Relaxed surfaces of TlCdB5O10 (P21/c)

Miller indices refer to the conventional cell with roughly a = 8.6 Å, b = 7.8 Å, c = 12.4 Å, beta = 129.5°. A slab's termination, or an adsorbate's site, needn't be the most stable one. Unless it was free, the lattice is the bulk crystal's, which may come from another functional.

A (11-1) slab with H added as an adsorbate (B40Cd8HO80Tl8, net moment 1 μB), relaxed in r2SCAN with the first 39 atoms held:
137
Lattice="9.5916 0 0 -0.4558 11.6288 0 0 0 26.4181" pbc="T T F"
O 7.753 6.897 5.869
O 3.776 10.156 6.154
Cd 5.742 7.055 6.424
Tl 2.216 8.844 6.496
O -0.032 8.368 6.732
O 5.886 0.051 6.825
B 8.423 7.209 7.005
O 5.91 9.303 7.004
O 0.79 10.527 6.997
O 0.392 1.557 7.14
B -0.275 9.662 7.131
B 4.827 10.265 7.108
O 0.087 3.947 7.174
O 3.702 7.289 7.168
Cd 8.092 0.592 7.297
B 5.447 1.128 7.516
B 0.762 2.808 7.52
O 8.115 10.1 7.594
O 6.378 2.085 7.839
B 0.376 5.13 7.84
O 9.128 6.184 7.803
O 5.854 5.362 7.965
B 6.96 9.181 7.991
O 4.198 1.232 8.131
O 3.673 4.385 8.106
O 7.543 7.848 8.085
O 1.869 2.833 8.335
Tl 1.843 0.404 8.483
B 3.466 7.576 8.49
O 4.364 10.337 8.55
B 4.799 4.854 8.683
O 1.467 5.163 8.683
O 2.235 8.19 8.72
B 2.477 4.07 8.834
B 6.745 2.125 9.277
O 6.496 9.585 9.309
O 7.723 1.069 9.506
B 4.313 1.393 9.518
O 4.33 7.37 9.505
B 5.28 10.151 9.535
Tl 7.073 6.112 9.553
O 7.239 3.403 9.655
O 1.329 10.077 9.93
B 1.749 8.661 10.006
O 5.471 1.811 10.079
O 4.974 4.862 10.064
O 0.327 0.299 10.164
O 3.192 1.001 10.201
B 8.402 3.596 10.328
O 2.758 3.946 10.3
O 0.515 7.855 10.332
B 8.77 1.162 10.525
O 9.275 2.584 10.588
O 8.641 4.918 10.689
B 8.92 8.376 10.734
B 0.265 10.659 10.804
Cd 1.104 5.753 10.903
B 3.834 7.393 10.907
O 8.712 9.724 10.86
O 5.063 10.541 10.857
B 3.866 4.758 10.981
O 2.766 8.423 11.028
O 7.849 7.575 11.096
O 3.252 6.077 11.271
O 8.219 0.753 11.823
O 4.997 7.65 11.761
Cd 3.035 10.545 11.779
Tl 2.391 2.369 11.862
Tl 6.615 9.368 11.992
O 0.858 10.879 12.107
Cd 6.027 1.054 12.21
O 4.156 4.016 12.214
O 5.923 5.554 12.687
O 1.234 4.074 12.799
O 3.836 1.105 12.886
O 6.354 3.176 12.948
Cd 8.072 5.91 12.942
B 5.343 6.891 12.95
O 0.373 1.912 13.062
B 5.337 4.247 13.055
O 0.537 6.741 13.135
B 8.839 0.914 13.16
B 0.175 3.26 13.183
O -0.174 9.043 13.313
B 0.275 10.489 13.401
O 8.595 3.793 13.596
O 6.438 7.684 13.603
B 0.719 8.062 13.557
O 5.816 10.706 13.617
O 8.768 11.329 13.784
O 4.212 6.822 13.868
O 3.598 9.824 13.876
O 7.787 1.541 14.046
B 7.388 2.967 13.965
B 3.708 1.486 14.215
Tl 2.162 5.671 14.225
O 1.855 8.236 14.288
B 4.783 10.278 14.386
O 1.36 10.572 14.397
O 4.93 4.311 14.516
O 2.58 2.142 14.592
B 2.341 9.53 14.67
B 6.765 7.6 15.047
O 4.705 1.214 15.073
O 7.878 6.606 15.222
B 4.416 6.786 15.23
O 6.999 3.392 15.279
B 5.868 4.074 15.461
O 7.128 8.882 15.528
O 5.613 7.08 15.804
O 4.87 10.412 15.786
B 2.315 2.624 15.922
O 1.837 4.04 15.851
Tl 7.303 0.336 15.967
O 3.353 6.353 15.954
B 8.978 6.857 16.012
O 0.358 5.888 16.12
O 2.651 9.627 16.112
B 8.233 9.143 16.245
B 3.6 10.579 16.365
Cd 0.826 11.297 16.395
B 4.465 1.357 16.537
O 1.182 1.856 16.518
H 5.88 5.64 16.631
O 9.138 8.118 16.563
O 8.432 10.435 16.661
O 3.536 2.505 16.769
B 0.846 4.7 16.802
O 5.729 4.663 16.778
O 3.679 0.105 16.96
B -0.001 2.388 17.027
O 5.752 1.389 17.155
O -0.125 3.743 17.233
O 8.586 1.565 17.373
Cd 3.598 4.661 17.361
O 1.56 5.108 18.031
Tl 6.946 2.871 18.635

A (11-1) slab with H added as an adsorbate (B40Cd8HO80Tl8, net moment 1 μB), relaxed in r2SCAN with the first 39 atoms held:
137
Lattice="9.5916 0 0 -0.4558 11.6288 0 0 0 26.4181" pbc="T T F"
O 7.753 6.897 5.869
O 3.776 10.156 6.154
Cd 5.742 7.055 6.424
Tl 2.216 8.844 6.496
O -0.032 8.368 6.732
O 5.886 0.051 6.825
B 8.423 7.209 7.005
O 5.91 9.303 7.004
O 0.79 10.527 6.997
O 0.392 1.557 7.14
B -0.275 9.662 7.131
B 4.827 10.265 7.108
O 0.087 3.947 7.174
O 3.702 7.289 7.168
Cd 8.092 0.592 7.297
B 5.447 1.128 7.516
B 0.762 2.808 7.52
O 8.115 10.1 7.594
O 6.378 2.085 7.839
B 0.376 5.13 7.84
O 9.128 6.184 7.803
O 5.854 5.362 7.965
B 6.96 9.181 7.991
O 4.198 1.232 8.131
O 3.673 4.385 8.106
O 7.543 7.848 8.085
O 1.869 2.833 8.335
Tl 1.843 0.404 8.483
B 3.466 7.576 8.49
O 4.364 10.337 8.55
B 4.799 4.854 8.683
O 1.467 5.163 8.683
O 2.235 8.19 8.72
B 2.477 4.07 8.834
B 6.745 2.125 9.277
O 6.496 9.585 9.309
O 7.723 1.069 9.506
B 4.313 1.393 9.518
O 4.33 7.37 9.505
Tl 7.086 6.106 9.545
B 5.281 10.154 9.531
O 7.245 3.402 9.659
O 1.327 10.078 9.92
B 1.744 8.658 10
O 5.471 1.814 10.078
O 4.975 4.858 10.064
O 0.327 0.298 10.158
O 3.205 0.995 10.219
B 8.409 3.594 10.334
O 2.755 3.941 10.31
O 0.509 7.857 10.325
B 8.775 1.166 10.519
O 9.284 2.583 10.589
O 8.651 4.913 10.701
B 8.912 8.376 10.722
O 8.705 9.726 10.843
B 0.259 10.655 10.791
Cd 1.102 5.763 10.911
B 3.827 7.392 10.898
O 5.064 10.551 10.853
B 3.869 4.764 10.982
O 2.757 8.421 11.024
O 7.845 7.573 11.086
O 3.247 6.075 11.255
O 4.989 7.652 11.742
O 8.218 0.763 11.816
Cd 3.027 10.548 11.751
Tl 2.434 2.38 11.89
Tl 6.603 9.367 11.974
O 0.853 10.866 12.098
Cd 6.013 1.079 12.201
O 4.168 4.026 12.221
O 5.93 5.567 12.694
O 1.281 4.051 12.928
B 5.322 6.903 12.938
O 3.834 1.144 12.985
O 6.366 3.193 12.962
Cd 8.052 5.93 12.976
B 8.842 0.898 13.142
O 0.386 1.896 13.081
B 5.342 4.265 13.083
O 0.519 6.693 13.123
B 0.195 3.238 13.254
O -0.188 9.007 13.276
B 0.254 10.456 13.375
B 0.702 8.018 13.519
O 8.612 3.788 13.639
O 6.409 7.727 13.578
O 5.757 10.749 13.608
O 4.191 6.8 13.828
O 3.558 9.809 13.841
O 8.743 11.298 13.751
O 7.786 1.535 14.032
B 7.391 2.974 13.978
O 1.836 8.202 14.246
B 3.712 1.496 14.325
Tl 2.128 5.593 14.31
B 4.732 10.269 14.361
O 1.323 10.532 14.388
O 4.931 4.316 14.533
B 2.31 9.489 14.635
O 2.587 2.122 14.758
B 6.681 7.702 15.039
O 4.714 1.191 15.178
B 4.391 6.822 15.189
O 7.855 6.765 15.239
O 6.991 3.36 15.295
B 5.84 4.058 15.518
O 7.043 9.019 15.467
Tl 7.19 0.325 15.829
O 5.535 7.216 15.77
O 4.818 10.362 15.76
O 3.305 6.377 15.908
B 8.907 7.132 16.008
B 2.385 2.532 16.131
O 0.393 6.279 16.148
O 2.61 9.555 16.082
O 1.924 3.933 16.192
B 8.084 9.323 16.244
B 3.566 10.49 16.369
Cd 0.801 11.209 16.383
O 9.009 8.359 16.622
B 4.435 1.257 16.661
O 1.188 1.725 16.669
H 1.058 6.671 16.737
O 8.286 10.61 16.65
O 5.691 4.461 16.834
O 3.564 2.368 16.957
O 3.208 11.613 17.019
B 0.051 2.306 17.197
O 5.744 1.208 17.275
O 8.496 1.612 17.326
B 1.274 4.291 17.433
Cd 3.785 4.867 17.508
O 0.092 3.6 17.664
Tl 6.891 2.982 18.084
O 1.872 5.078 18.306

A (11-1) slab with H added as an adsorbate (B40Cd8HO80Tl8, net moment 1 μB), relaxed in r2SCAN with the first 39 atoms held:
137
Lattice="9.5916 0 0 -0.4558 11.6288 0 0 0 26.4181" pbc="T T F"
O 7.753 6.897 5.869
O 3.776 10.156 6.154
Cd 5.742 7.055 6.424
Tl 2.216 8.844 6.496
O -0.032 8.368 6.732
O 5.886 0.051 6.825
B 8.423 7.209 7.005
O 5.91 9.303 7.004
O 0.79 10.527 6.997
O 0.392 1.557 7.14
B -0.275 9.662 7.131
B 4.827 10.265 7.108
O 0.087 3.947 7.174
O 3.702 7.289 7.168
Cd 8.092 0.592 7.297
B 5.447 1.128 7.516
B 0.762 2.808 7.52
O 8.115 10.1 7.594
O 6.378 2.085 7.839
B 0.376 5.13 7.84
O 9.128 6.184 7.803
O 5.854 5.362 7.965
B 6.96 9.181 7.991
O 4.198 1.232 8.131
O 3.673 4.385 8.106
O 7.543 7.848 8.085
O 1.869 2.833 8.335
Tl 1.843 0.404 8.483
B 3.466 7.576 8.49
O 4.364 10.337 8.55
B 4.799 4.854 8.683
O 1.467 5.163 8.683
O 2.235 8.19 8.72
B 2.477 4.07 8.834
B 6.745 2.125 9.277
O 6.496 9.585 9.309
O 7.723 1.069 9.506
B 4.313 1.393 9.518
O 4.33 7.37 9.505
B 5.282 10.149 9.537
Tl 7.078 6.103 9.552
O 7.244 3.401 9.656
O 1.332 10.075 9.944
B 1.75 8.657 10.009
O 0.318 0.286 10.144
O 5.471 1.81 10.078
O 4.975 4.857 10.064
O 3.189 1.003 10.198
B 8.41 3.591 10.325
O 2.755 3.947 10.297
O 0.521 7.85 10.335
B 8.776 1.158 10.516
O 9.283 2.577 10.583
O 8.653 4.912 10.683
B 8.923 8.367 10.733
B 0.254 10.656 10.803
Cd 1.106 5.755 10.914
B 3.837 7.389 10.904
O 8.71 9.713 10.864
O 5.07 10.536 10.867
B 3.866 4.756 10.982
O 2.77 8.423 11.03
O 7.858 7.559 11.093
O 3.253 6.076 11.265
O 5.005 7.639 11.75
O 8.235 0.744 11.818
Cd 3.02 10.54 11.766
Tl 2.389 2.384 11.856
Tl 6.605 9.338 11.999
O 0.83 10.908 12.108
Cd 6.048 1.058 12.189
O 4.137 4.011 12.217
O 5.919 5.535 12.68
O 3.841 1.053 12.83
O 1.228 4.084 12.812
B 5.349 6.866 12.938
O 6.327 3.165 12.956
Cd 8.084 5.915 12.951
O 0.372 1.92 13.071
B 5.318 4.242 13.09
B 8.832 0.936 13.156
B 0.163 3.271 13.186
O 0.572 6.771 13.175
O -0.158 9.065 13.333
B 0.267 10.503 13.403
O 8.579 3.798 13.582
O 6.46 7.658 13.578
B 0.745 8.091 13.597
O 5.835 10.708 13.692
O 4.219 6.811 13.845
O 8.749 11.345 13.81
O 3.592 9.884 13.899
O 7.775 1.548 14.024
B 7.359 2.985 13.978
B 3.703 1.412 14.146
Tl 2.193 5.644 14.231
O 1.869 8.306 14.335
B 4.785 10.257 14.436
O 1.358 10.64 14.385
O 2.636 2.137 14.533
O 4.897 4.296 14.524
B 2.342 9.615 14.676
O 4.693 1.07 15.018
B 6.763 7.554 15.041
O 7.866 6.526 15.204
B 4.43 6.801 15.215
O 6.976 3.395 15.275
B 5.805 4.047 15.545
O 7.215 8.825 15.489
Tl 7.423 0.143 15.807
O 5.598 7.137 15.778
O 4.924 10.231 15.83
B 2.377 2.541 15.893
O 1.935 3.957 15.885
O 3.323 6.426 15.925
B 8.955 6.715 16.017
O 0.349 5.744 16.086
O 2.603 9.778 16.135
B 4.683 1.548 16.34
B 8.26 8.996 16.308
Cd 0.732 11.203 16.4
O 1.258 1.744 16.463
O 9.119 7.945 16.639
O 3.58 2.285 16.744
B 3.807 10.151 16.654
B 0.887 4.585 16.795
O 8.447 10.275 16.774
B 0.041 2.263 16.929
O 5.58 4.335 16.857
O 5.762 1.191 17.071
O 8.62 1.425 17.187
O -0.073 3.604 17.189
Cd 3.644 4.799 17.369
O 1.578 5.051 18.013
O 3.855 10.529 17.954
H 4.622 11.091 18.128
Tl 6.982 3.016 18.443
